Relaxed crystal structures

P4Se5 (P21), relaxed in r2SCAN+rVV10:
{"group": "P2_1", "cell": {"a": 6.522, "b": 11.443, "c": 6.91, "beta": 112.33}, "sites": [["P", "2a", 0.0462, 0, 0.4565], ["P", "2a", 0.0283, 0.8885, -0.0082], ["P", "2a", 0.1731, 0.2603, 0.9045], ["P", "2a", 0.2566, 0.5128, 0.0842], ["Se", "2a", 0.1209, 0.3231, 0.5745], ["Se", "2a", 0.2169, 0.61, 0.789], ["Se", "2a", 0.2767, 0.9672, 0.2798], ["Se", "2a", 0.3504, 0.6392, 0.3239], ["Se", "2a", 0.4835, 0.3571, 0.1396]]}

Sb4S5 (P21), relaxed in r2SCAN+rVV10:
{"group": "P2_1", "cell": {"a": 6.866, "b": 11.952, "c": 7.083, "beta": 115.29}, "sites": [["Sb", "2a", 0.0689, 0, 0.4768], ["Sb", "2a", 0.2082, 0.8127, 0.0692], ["Sb", "2a", 0.1924, 0.2348, 0.9141], ["Sb", "2a", 0.1941, 0.5116, 0.1235], ["S", "2a", 0.1125, 0.3198, 0.5735], ["S", "2a", 0.2191, 0.5957, 0.818], ["S", "2a", 0.3155, 0.9699, 0.316], ["S", "2a", 0.4077, 0.6666, 0.3378], ["S", "2a", 0.4461, 0.3566, 0.1876]]}

As4Se5 (P21), relaxed in r2SCAN+rVV10:
{"group": "P2_1", "cell": {"a": 6.608, "b": 11.655, "c": 7.068, "beta": 110.61}, "sites": [["As", "2a", 0.0048, 0, 0.4723], ["As", "2a", 0.189, 0.8157, 0.1029], ["As", "2a", 0.166, 0.2418, 0.8935], ["As", "2a", 0.1682, 0.5166, 0.0778], ["Se", "2a", 0.1643, 0.3159, 0.5772], ["Se", "2a", 0.2455, 0.6058, 0.8036], ["Se", "2a", 0.2963, 0.9641, 0.3523], ["Se", "2a", 0.3736, 0.655, 0.3231], ["Se", "2a", 0.4069, 0.3537, 0.1652]]}

As4S5 (P21), relaxed in r2SCAN+rVV10:
{"group": "P2_1", "cell": {"a": 6.464, "b": 11.138, "c": 6.891, "beta": 110.31}, "sites": [["As", "2a", 0.0035, 0, 0.4671], ["As", "2a", 0.189, 0.8236, 0.1032], ["As", "2a", 0.1804, 0.2469, 0.8971], ["As", "2a", 0.1696, 0.5226, 0.0707], ["S", "2a", 0.1671, 0.3211, 0.5891], ["S", "2a", 0.2281, 0.6094, 0.7961], ["S", "2a", 0.2869, 0.9614, 0.3549], ["S", "2a", 0.363, 0.6592, 0.3039], ["S", "2a", 0.4042, 0.3651, 0.1489]]}

P4Se5 (P21), relaxed in r2SCAN+rVV10:
{"group": "P2_1", "cell": {"a": 6.564, "b": 11.144, "c": 6.877, "beta": 106.7}, "sites": [["P", "2a", -0.0159, 0, 0.4769], ["P", "2a", 0.1601, 0.8382, 0.0976], ["P", "2a", 0.1507, 0.2602, 0.8904], ["P", "2a", 0.1635, 0.5353, 0.0435], ["Se", "2a", 0.173, 0.3172, 0.5795], ["Se", "2a", 0.2393, 0.6165, 0.7675], ["Se", "2a", 0.272, 0.9698, 0.3627], ["Se", "2a", 0.3465, 0.6708, 0.2758], ["Se", "2a", 0.3809, 0.3721, 0.1357]]}

As4Se5 (P21), relaxed in r2SCAN:
{"group": "P2_1", "cell": {"a": 6.799, "b": 11.923, "c": 7.333, "beta": 108.87}, "sites": [["As", "2a", -0.0109, 0, 0.4633], ["As", "2a", 0.1832, 0.8236, 0.109], ["As", "2a", 0.1668, 0.2544, 0.8961], ["As", "2a", 0.1532, 0.5295, 0.059], ["Se", "2a", 0.1833, 0.3227, 0.5956], ["Se", "2a", 0.2297, 0.6147, 0.7917], ["Se", "2a", 0.283, 0.9595, 0.3607], ["Se", "2a", 0.3519, 0.6592, 0.298], ["Se", "2a", 0.3832, 0.371, 0.1481]]}
